Relaxed point defects in Ta2V3C4 (C2/m)

Each is one defect in a periodic cell, named by the atoms that it adds and removes. Nearby atoms may have rearranged, and its site needn't be the most stable one. Unless it was free, the lattice is the bulk crystal's, which may come from another functional.

One interstitial Si atom (C32SiTa16V24), relaxed in r2SCAN with the lattice free:
73
Lattice="3.5362 6.0677 -6.5187 -7.0723 0 13.0375 9.9603 0 -0.0585" pbc="T T T"
V 13.424 6.065 -6.522
C 7.166 6.065 -5.886
V 10.72 6.065 -5.357
C 9.456 4.55 -4.629
C 4.484 6.065 -4.62
Ta 3.164 4.548 -3.98
Ta 8.126 6.065 -3.999
Ta 5.388 3.035 -2.551
Ta 10.328 4.549 -2.583
Ta 5.366 6.065 -2.564
C 8.919 3.102 -1.928
C 4.036 4.55 -1.934
C 9.008 6.065 -1.943
V 7.701 1.521 -1.186
V 2.783 3.051 -1.189
V 7.738 4.574 -1.206
V 2.772 6.065 -1.206
C 6.326 6.065 -0.677
C 1.363 1.518 -0.601
C 6.346 3.037 -0.628
C 1.391 4.538 -0.641
V 4.97 1.508 -0.006
V -0.002 3.031 0.007
V 4.985 4.554 -0.039
V 0.068 6.065 -0.042
C 8.565 1.524 0.596
C 3.61 3.026 0.583
C 8.593 4.544 0.557
C 3.609 6.065 0.578
V 7.173 3.011 1.144
V 2.255 4.542 1.142
V 7.122 6.065 1.117
V 2.218 1.489 1.162
C 5.92 1.513 1.889
C 1.037 2.961 1.884
C 5.891 4.543 1.881
C 1.016 6.065 1.873
Ta -0.372 1.514 2.538
Ta 4.568 3.027 2.507
Ta -0.254 4.492 2.45
Ta 4.537 6.065 2.509
Si -1.77 6.065 3.266
Ta 6.792 1.514 3.936
Ta 1.852 3.027 3.967
Ta 6.674 4.492 4.024
Ta 1.882 6.065 3.965
C 0.5 1.513 4.585
C 5.383 2.961 4.59
C 0.529 4.543 4.594
C 5.404 6.065 4.601
V 4.202 1.489 5.313
V -0.753 3.011 5.33
V 4.164 4.542 5.332
V -0.703 6.065 5.357
C -2.145 1.524 5.878
C 2.81 3.026 5.891
C -2.173 4.544 5.918
C 2.811 6.065 5.896
V 1.449 1.508 6.48
V -3.538 3.031 6.526
V 1.434 4.554 6.513
C 5.057 1.518 7.075
C 0.074 3.036 7.102
C 5.029 4.538 7.115
V -1.281 1.521 7.661
V 3.637 3.051 7.663
V -1.318 4.574 7.68
C 2.354 1.52 8.399
C -2.5 3.102 8.403
Ta -3.791 1.571 8.969
Ta 1.031 3.035 9.026
Ta 3.138 1.571 10.543
C -3.007 1.52 11.112
